Relaxed surfaces of Fe2Rh2Ga (R-3m)

Miller indices refer to the conventional cell with roughly a = 4.1 Å, c = 12.9 Å. A slab's termination, or an adsorbate's site, needn't be the most stable one. Unless it was free, the lattice is the bulk crystal's, which may come from another functional.

A (01-15) slab (8 Fe, 4 Ga and 8 Rh atoms, net moment 29.9 μB), relaxed in r2SCAN:
20
Lattice="4.1561 0 0 2.0781 7.4559 0 0 0 20.79" pbc="T T F"
Ga 4.156 4.51 6.995
Rh 2.078 5.979 7.242
Fe 4.156 1.578 7.253
Rh 2.078 3.03 7.256
Fe 4.156 7.424 7.266
Rh 4.156 0.18 9.342
Ga 2.078 1.67 9.344
Rh 4.156 3.155 9.284
Fe 2.078 4.624 9.324
Fe 4.156 6.101 9.309
Rh 2.078 0.252 11.448
Ga 2.078 6.218 11.446
Fe 4.156 1.787 11.481
Fe 2.078 3.264 11.466
Rh 4.156 4.733 11.506
Fe 4.156 0.464 13.524
Rh 2.078 1.908 13.548
Rh 2.078 4.858 13.534
Fe 4.156 6.31 13.537
Ga 4.156 3.378 13.795

A (01-15) slab with O added as an adsorbate (16 Fe, 8 Ga, 1 O and 16 Rh atoms, net moment 59.4 μB), relaxed in r2SCAN with the first 20 atoms held:
41
Lattice="2.0781 7.4559 0 -8.3122 0 0 0 0 20.79" pbc="T T F"
Ga -4.156 4.51 5.745
Ga 0 4.51 5.745
Fe -4.156 1.578 6.003
Fe 0 1.578 6.003
Rh -6.234 3.03 6.006
Rh -2.078 3.03 6.006
Rh -6.234 5.979 5.992
Rh -2.078 5.979 5.992
Fe -4.156 7.424 6.016
Fe 0 7.424 6.016
Rh -4.156 3.155 8.034
Rh 0 3.155 8.034
Rh -4.156 0.18 8.092
Rh 0 0.18 8.092
Ga -6.234 1.67 8.094
Ga -2.078 1.67 8.094
Fe -6.234 4.624 8.074
Fe -2.078 4.624 8.074
Fe -4.156 6.101 8.059
Fe 0 6.101 8.059
Rh -6.229 0.248 10.199
Rh -2.075 0.257 10.202
Fe -4.158 1.773 10.248
Fe 0 1.78 10.236
Fe -6.228 3.249 10.211
Fe -2.082 3.251 10.206
Rh -4.158 4.738 10.239
Rh 0 4.727 10.243
Ga -6.242 6.212 10.196
Ga -2.069 6.227 10.195
Rh -2.112 4.815 12.236
Fe -4.21 0.417 12.348
Fe 0.012 0.44 12.282
Rh -6.261 1.899 12.293
Rh -6.245 4.837 12.271
Fe -0.026 6.234 12.329
Fe -4.181 6.325 12.29
Rh -2.075 2.007 12.351
Ga -4.197 3.394 12.519
Ga -0.001 3.389 12.528
O -2.597 0.228 13.356

A (01-15) slab (16 Fe, 8 Ga and 16 Rh atoms, net moment 59.6 μB), relaxed in r2SCAN with the first 20 atoms held:
40
Lattice="2.0781 7.4559 0 -8.3122 0 0 0 0 20.79" pbc="T T F"
Ga -4.156 4.51 5.745
Ga 0 4.51 5.745
Fe -4.156 1.578 6.003
Fe 0 1.578 6.003
Rh -6.234 3.03 6.006
Rh -2.078 3.03 6.006
Rh -6.234 5.979 5.992
Rh -2.078 5.979 5.992
Fe -4.156 7.424 6.016
Fe 0 7.424 6.016
Rh -4.156 3.155 8.034
Rh 0 3.155 8.034
Rh -4.156 0.18 8.092
Rh 0 0.18 8.092
Ga -6.234 1.67 8.094
Ga -2.078 1.67 8.094
Fe -6.234 4.624 8.074
Fe -2.078 4.624 8.074
Fe -4.156 6.101 8.059
Fe 0 6.101 8.059
Rh -6.235 0.251 10.196
Rh -2.076 0.254 10.198
Fe -4.156 1.787 10.228
Fe 0.001 1.788 10.229
Fe -6.232 3.263 10.215
Fe -2.078 3.26 10.216
Ga -6.235 6.216 10.195
Ga -2.075 6.222 10.197
Rh -4.154 4.735 10.255
Rh 0 4.734 10.255
Fe -4.158 0.465 12.272
Fe 0.003 0.464 12.27
Rh -6.234 1.907 12.3
Rh -2.077 1.909 12.301
Rh -6.233 4.856 12.284
Rh -2.077 4.858 12.283
Fe -4.153 6.311 12.287
Fe 0 6.31 12.284
Ga -4.155 3.382 12.547
Ga 0.001 3.383 12.547
